Relaxed structures from a DFT study of CoSi2 (Fm-3m); fluorite-type structure, under a constant hydrostatic pressure of 4 GPa, in shear on (001) along [110]

They can include metastable forms, forms that only their symmetry keeps from distorting, and reference structures, such as a clean host or a free molecule. Many lattices were held, and may come from another functional.

The crystal (CoSi2), relaxed in r2SCAN with the lattice free, under a hydrostatic pressure of 4 GPa:
{"group": "Fm-3m", "cell": {"a": 5.279}, "sites": [["Co", "4a", 0, 0, 0], ["Si", "8c", 0.25, 0.25, 0.25]]}

The crystal (CoSi2), relaxed in r2SCAN with its shear strain held at 1.4% and its other strains free, under a hydrostatic pressure of 4 GPa:
{"group": "C2/m", "cell": {"a": 6.423, "b": 3.732, "c": 3.733, "beta": 124.73}, "sites": [["Co", "2a", 0, 0, 0], ["Si", "4i", 0.25, 0, 0.7469]]}

The crystal (CoSi2), relaxed in r2SCAN with its shear strain held at 3.5% and its other strains free, under a hydrostatic pressure of 4 GPa:
{"group": "C2/m", "cell": {"a": 6.359, "b": 3.732, "c": 3.737, "beta": 123.96}, "sites": [["Co", "2a", 0, 0, 0], ["Si", "4i", 0.2498, 0, 0.7423]]}

The crystal (CoSi2), relaxed in r2SCAN with its shear strain held at 7% and its other strains free, under a hydrostatic pressure of 4 GPa:
{"group": "C2/m", "cell": {"a": 6.252, "b": 3.732, "c": 3.751, "beta": 122.74}, "sites": [["Co", "2a", 0, 0, 0], ["Si", "4i", 0.2495, 0, 0.7343]]}

The crystal (CoSi2), relaxed in r2SCAN with its shear strain held at 10.5% and its other strains free, under a hydrostatic pressure of 4 GPa:
{"group": "C2/m", "cell": {"a": 6.144, "b": 3.731, "c": 3.776, "beta": 121.63}, "sites": [["Co", "2a", 0, 0, 0], ["Si", "4i", 0.2488, 0, 0.7255]]}

The crystal (CoSi2), relaxed in r2SCAN with its shear strain held at 14% and its other strains free, under a hydrostatic pressure of 4 GPa:
{"group": "C2/m", "cell": {"a": 6.041, "b": 3.722, "c": 3.819, "beta": 120.65}, "sites": [["Co", "2a", 0, 0, 0], ["Si", "4i", 0.2471, 0, 0.7158]]}

The crystal (CoSi2), relaxed in r2SCAN with its shear strain held at 17.5% and its other strains free, under a hydrostatic pressure of 4 GPa:
{"group": "C2/m", "cell": {"a": 5.956, "b": 3.704, "c": 3.868, "beta": 119.62}, "sites": [["Co", "2a", 0, 0, 0], ["Si", "4i", 0.2449, 0, 0.7068]]}

The crystal (CoSi2), relaxed in r2SCAN with its shear strain held at 21% and its other strains free, under a hydrostatic pressure of 4 GPa:
{"group": "C2/m", "cell": {"a": 5.871, "b": 3.706, "c": 3.881, "beta": 118.18}, "sites": [["Co", "2a", 0, 0, 0], ["Si", "4i", 0.2461, 0, 0.7036]]}

The crystal (CoSi2), relaxed in r2SCAN with its shear strain held at 15.75% and its other strains free, under a hydrostatic pressure of 4 GPa:
{"group": "C2/m", "cell": {"a": 6.0, "b": 3.71, "c": 3.85, "beta": 120.21}, "sites": [["Co", "2a", 0, 0, 0], ["Si", "4i", 0.2453, 0, 0.7102]]}

The crystal (CoSi2), relaxed in r2SCAN with its shear strain held at 16.63% and its other strains free, under a hydrostatic pressure of 4 GPa:
{"group": "C2/m", "cell": {"a": 5.979, "b": 3.705, "c": 3.862, "beta": 119.95}, "sites": [["Co", "2a", 0, 0, 0], ["Si", "4i", 0.2448, 0, 0.708]]}

The crystal (CoSi2), relaxed in r2SCAN with its shear strain held at 14.87% and its other strains free, under a hydrostatic pressure of 4 GPa:
{"group": "C2/m", "cell": {"a": 6.021, "b": 3.715, "c": 3.836, "beta": 120.44}, "sites": [["Co", "2a", 0, 0, 0], ["Si", "4i", 0.2461, 0, 0.7128]]}

The crystal (CoSi2), relaxed in r2SCAN with its shear strain held at 24.5% and its other strains free, under a hydrostatic pressure of 4 GPa:
{"group": "C2/m", "cell": {"a": 5.797, "b": 3.704, "c": 3.893, "beta": 116.64}, "sites": [["Co", "2a", 0, 0, 0], ["Si", "4i", 0.2472, 0, 0.7006]]}

The crystal (CoSi2), relaxed in r2SCAN with its shear strain held at 28% and its other strains free, under a hydrostatic pressure of 4 GPa:
{"group": "C2/m", "cell": {"a": 5.738, "b": 3.702, "c": 3.905, "beta": 115.02}, "sites": [["Co", "2a", 0, 0, 0], ["Si", "4i", 0.2485, 0, 0.6983]]}

The crystal (CoSi2), relaxed in r2SCAN with its shear strain held at 31.5% and its other strains free, under a hydrostatic pressure of 4 GPa:
{"group": "C2/m", "cell": {"a": 5.695, "b": 3.696, "c": 3.917, "beta": 113.32}, "sites": [["Co", "2a", 0, 0, 0], ["Si", "4i", 0.2499, 0.5, 0.3035]]}

The crystal (CoSi2), relaxed in r2SCAN with its shear strain held at 35% and its other strains free, under a hydrostatic pressure of 4 GPa:
{"group": "C2/m", "cell": {"a": 5.666, "b": 3.687, "c": 3.931, "beta": 111.58}, "sites": [["Co", "2a", 0, 0, 0], ["Si", "4i", 0.248, 0.5, 0.3047]]}

The crystal (CoSi2), relaxed in r2SCAN with its shear strain held at 42% and its other strains free, under a hydrostatic pressure of 4 GPa:
{"group": "C2/m", "cell": {"a": 5.614, "b": 3.677, "c": 3.964, "beta": 108.14}, "sites": [["Co", "2a", 0, 0, 0], ["Si", "4i", 0.2371, 0.5, 0.3018]]}

The crystal (CoSi2), relaxed in r2SCAN with its shear strain held at 38.5% and its other strains free, under a hydrostatic pressure of 4 GPa:
{"group": "C2/m", "cell": {"a": 5.64, "b": 3.683, "c": 3.946, "beta": 109.84}, "sites": [["Co", "2a", 0, 0, 0], ["Si", "4i", 0.2433, 0.5, 0.3038]]}

The crystal (CoSi2), relaxed in PBEsol with the lattice free, under a hydrostatic pressure of 4 GPa:
{"group": "Fm-3m", "cell": {"a": 5.28}, "sites": [["Co", "4a", 0, 0, 0], ["Si", "8c", 0.25, 0.25, 0.25]]}

The crystal (CoSi2), relaxed in PBEsol with its shear strain held at 1.4% and its other strains free, under a hydrostatic pressure of 4 GPa:
{"group": "C2/m", "cell": {"a": 6.424, "b": 3.733, "c": 3.734, "beta": 124.74}, "sites": [["Co", "2a", 0, 0, 0], ["Si", "4i", 0.25, 0, 0.747]]}

The crystal (CoSi2), relaxed in PBEsol with its shear strain held at 3.5% and its other strains free, under a hydrostatic pressure of 4 GPa:
{"group": "C2/m", "cell": {"a": 6.36, "b": 3.733, "c": 3.739, "beta": 123.97}, "sites": [["Co", "2a", 0, 0, 0], ["Si", "4i", 0.2499, 0, 0.7425]]}

The crystal (CoSi2), relaxed in PBEsol with its shear strain held at 7% and its other strains free, under a hydrostatic pressure of 4 GPa:
{"group": "C2/m", "cell": {"a": 6.252, "b": 3.734, "c": 3.752, "beta": 122.75}, "sites": [["Co", "2a", 0, 0, 0], ["Si", "4i", 0.2497, 0, 0.7349]]}

The crystal (CoSi2), relaxed in PBEsol with its shear strain held at 10.5% and its other strains free, under a hydrostatic pressure of 4 GPa:
{"group": "C2/m", "cell": {"a": 6.14, "b": 3.735, "c": 3.776, "beta": 121.64}, "sites": [["Co", "2a", 0, 0, 0], ["Si", "4i", 0.2494, 0, 0.7266]]}

The crystal (CoSi2), relaxed in PBEsol with its shear strain held at 14% and its other strains free, under a hydrostatic pressure of 4 GPa:
{"group": "C2/m", "cell": {"a": 6.038, "b": 3.726, "c": 3.818, "beta": 120.66}, "sites": [["Co", "2a", 0, 0, 0], ["Si", "4i", 0.248, 0, 0.7175]]}

The crystal (CoSi2), relaxed in PBEsol with its shear strain held at 17.5% and its other strains free, under a hydrostatic pressure of 4 GPa:
{"group": "C2/m", "cell": {"a": 5.945, "b": 3.712, "c": 3.863, "beta": 119.63}, "sites": [["Co", "2a", 0, 0, 0], ["Si", "4i", 0.2466, 0, 0.7097]]}

The crystal (CoSi2), relaxed in PBEsol with its shear strain held at 21% and its other strains free, under a hydrostatic pressure of 4 GPa:
{"group": "C2/m", "cell": {"a": 5.854, "b": 3.715, "c": 3.877, "beta": 118.23}, "sites": [["Co", "2a", 0, 0, 0], ["Si", "4i", 0.2482, 0, 0.7065]]}

The crystal (CoSi2), relaxed in PBEsol with its shear strain held at 24.5% and its other strains free, under a hydrostatic pressure of 4 GPa:
{"group": "C2/m", "cell": {"a": 5.774, "b": 3.716, "c": 3.888, "beta": 116.7}, "sites": [["Co", "2a", 0, 0, 0], ["Si", "4i", 0.2498, 0, 0.7039]]}

The crystal (CoSi2), relaxed in PBEsol with its shear strain held at 28% and its other strains free, under a hydrostatic pressure of 4 GPa:
{"group": "C2/m", "cell": {"a": 5.713, "b": 3.713, "c": 3.9, "beta": 115.08}, "sites": [["Co", "2a", 0, 0, 0], ["Si", "4i", 0.2482, 0.5, 0.2979]]}

The crystal (CoSi2), relaxed in PBEsol with its shear strain held at 31.5% and its other strains free, under a hydrostatic pressure of 4 GPa:
{"group": "C2/m", "cell": {"a": 5.666, "b": 3.706, "c": 3.913, "beta": 113.39}, "sites": [["Co", "2a", 0, 0, 0], ["Si", "4i", 0.2457, 0.5, 0.299]]}

The crystal (CoSi2), relaxed in PBEsol with its shear strain held at 38.5% and its other strains free, under a hydrostatic pressure of 4 GPa:
{"group": "C2/m", "cell": {"a": 5.53, "b": 3.721, "c": 3.956, "beta": 110.34}, "sites": [["Co", "2a", 0, 0, 0], ["Si", "4i", 0.2363, 0.5, 0.3013]]}

The crystal (CoSi2), relaxed in PBEsol with its shear strain held at 35% and its other strains free, under a hydrostatic pressure of 4 GPa:
{"group": "C2/m", "cell": {"a": 5.602, "b": 3.713, "c": 3.931, "beta": 111.83}, "sites": [["Co", "2a", 0, 0, 0], ["Si", "4i", 0.2417, 0.5, 0.3003]]}

The crystal (CoSi2), relaxed in PBEsol with its shear strain held at 15.75% and its other strains free, under a hydrostatic pressure of 4 GPa:
{"group": "C2/m", "cell": {"a": 5.991, "b": 3.717, "c": 3.845, "beta": 120.2}, "sites": [["Co", "2a", 0, 0, 0], ["Si", "4i", 0.2469, 0, 0.713]]}

The crystal (CoSi2), relaxed in PBEsol with its shear strain held at 14.87% and its other strains free, under a hydrostatic pressure of 4 GPa:
{"group": "C2/m", "cell": {"a": 6.014, "b": 3.721, "c": 3.833, "beta": 120.45}, "sites": [["Co", "2a", 0, 0, 0], ["Si", "4i", 0.2473, 0, 0.715]]}

The crystal (CoSi2), relaxed in RPBE with the lattice free, under a hydrostatic pressure of 4 GPa:
{"group": "Fm-3m", "cell": {"a": 5.346}, "sites": [["Co", "4a", 0, 0, 0], ["Si", "8c", 0.25, 0.25, 0.25]]}

The crystal (CoSi2), relaxed in RPBE with its shear strain held at 1.4% and its other strains free, under a hydrostatic pressure of 4 GPa:
{"group": "C2/m", "cell": {"a": 6.505, "b": 3.78, "c": 3.781, "beta": 124.73}, "sites": [["Co", "2a", 0, 0, 0], ["Si", "4i", 0.25, 0, 0.7469]]}

The crystal (CoSi2), relaxed in RPBE with its shear strain held at 3.5% and its other strains free, under a hydrostatic pressure of 4 GPa:
{"group": "C2/m", "cell": {"a": 6.44, "b": 3.779, "c": 3.786, "beta": 123.98}, "sites": [["Co", "2a", 0, 0, 0], ["Si", "4i", 0.2498, 0, 0.7421]]}

The crystal (CoSi2), relaxed in RPBE with its shear strain held at 7% and its other strains free, under a hydrostatic pressure of 4 GPa:
{"group": "C2/m", "cell": {"a": 6.331, "b": 3.779, "c": 3.802, "beta": 122.78}, "sites": [["Co", "2a", 0, 0, 0], ["Si", "4i", 0.2493, 0, 0.7336]]}

The crystal (CoSi2), relaxed in RPBE with its shear strain held at 10.5% and its other strains free, under a hydrostatic pressure of 4 GPa:
{"group": "C2/m", "cell": {"a": 6.219, "b": 3.778, "c": 3.832, "beta": 121.73}, "sites": [["Co", "2a", 0, 0, 0], ["Si", "4i", 0.2483, 0, 0.7242]]}

The crystal (CoSi2), relaxed in RPBE with its shear strain held at 14% and its other strains free, under a hydrostatic pressure of 4 GPa:
{"group": "C2/m", "cell": {"a": 6.125, "b": 3.76, "c": 3.888, "beta": 120.83}, "sites": [["Co", "2a", 0, 0, 0], ["Si", "4i", 0.2457, 0, 0.7134]]}

The crystal (CoSi2), relaxed in RPBE with its shear strain held at 17.5% and its other strains free, under a hydrostatic pressure of 4 GPa:
{"group": "C2/m", "cell": {"a": 6.034, "b": 3.75, "c": 3.924, "beta": 119.69}, "sites": [["Co", "2a", 0, 0, 0], ["Si", "4i", 0.2447, 0, 0.7063]]}

The crystal (CoSi2), relaxed in RPBE with its shear strain held at 12.25% and its other strains free, under a hydrostatic pressure of 4 GPa:
{"group": "C2/m", "cell": {"a": 6.171, "b": 3.77, "c": 3.858, "beta": 121.26}, "sites": [["Co", "2a", 0, 0, 0], ["Si", "4i", 0.2471, 0, 0.7189]]}

The crystal (CoSi2), relaxed in RPBE with its shear strain held at 13.13% and its other strains free, under a hydrostatic pressure of 4 GPa:
{"group": "C2/m", "cell": {"a": 6.148, "b": 3.765, "c": 3.872, "beta": 121.04}, "sites": [["Co", "2a", 0, 0, 0], ["Si", "4i", 0.2464, 0, 0.7161]]}

The crystal (CoSi2), relaxed in RPBE with its shear strain held at 21% and its other strains free, under a hydrostatic pressure of 4 GPa:
{"group": "C2/m", "cell": {"a": 5.945, "b": 3.751, "c": 3.936, "beta": 118.25}, "sites": [["Co", "2a", 0, 0, 0], ["Si", "4i", 0.246, 0, 0.703]]}

The crystal (CoSi2), relaxed in RPBE with its shear strain held at 24.5% and its other strains free, under a hydrostatic pressure of 4 GPa:
{"group": "C2/m", "cell": {"a": 5.869, "b": 3.751, "c": 3.948, "beta": 116.71}, "sites": [["Co", "2a", 0, 0, 0], ["Si", "4i", 0.2472, 0, 0.7002]]}

The crystal (CoSi2), relaxed in RPBE with its shear strain held at 28% and its other strains free, under a hydrostatic pressure of 4 GPa:
{"group": "C2/m", "cell": {"a": 5.809, "b": 3.747, "c": 3.96, "beta": 115.09}, "sites": [["Co", "2a", 0, 0, 0], ["Si", "4i", 0.2487, 0, 0.6979]]}

The crystal (CoSi2), relaxed in RPBE with its shear strain held at 15.75% and its other strains free, under a hydrostatic pressure of 4 GPa:
{"group": "C2/m", "cell": {"a": 6.082, "b": 3.75, "c": 3.913, "beta": 120.33}, "sites": [["Co", "2a", 0, 0, 0], ["Si", "4i", 0.2444, 0, 0.7087]]}

The crystal (CoSi2), relaxed in RPBE with its shear strain held at 14.87% and its other strains free, under a hydrostatic pressure of 4 GPa:
{"group": "C2/m", "cell": {"a": 6.103, "b": 3.755, "c": 3.902, "beta": 120.6}, "sites": [["Co", "2a", 0, 0, 0], ["Si", "4i", 0.2449, 0, 0.7108]]}

The crystal (CoSi2), relaxed in RPBE with its shear strain held at 31.5% and its other strains free, under a hydrostatic pressure of 4 GPa:
{"group": "C2/m", "cell": {"a": 5.763, "b": 3.742, "c": 3.975, "beta": 113.43}, "sites": [["Co", "2a", 0, 0, 0], ["Si", "4i", 0.2494, 0.5, 0.3038]]}

The crystal (CoSi2), relaxed in RPBE with its shear strain held at 38.5% and its other strains free, under a hydrostatic pressure of 4 GPa:
{"group": "C2/m", "cell": {"a": 5.643, "b": 3.75, "c": 4.019, "beta": 110.33}, "sites": [["Co", "2a", 0, 0, 0], ["Si", "4i", 0.2417, 0.5, 0.3063]]}

The crystal (CoSi2), relaxed in RPBE with its shear strain held at 42% and its other strains free, under a hydrostatic pressure of 4 GPa:
{"group": "C2/m", "cell": {"a": 5.561, "b": 3.757, "c": 4.051, "beta": 108.95}, "sites": [["Co", "2a", 0, 0, 0], ["Si", "4i", 0.2354, 0.5, 0.3066]]}

The crystal (CoSi2), relaxed in RPBE with its shear strain held at 35% and its other strains free, under a hydrostatic pressure of 4 GPa:
{"group": "C2/m", "cell": {"a": 5.705, "b": 3.745, "c": 3.994, "beta": 111.85}, "sites": [["Co", "2a", 0, 0, 0], ["Si", "4i", 0.2462, 0.5, 0.3055]]}
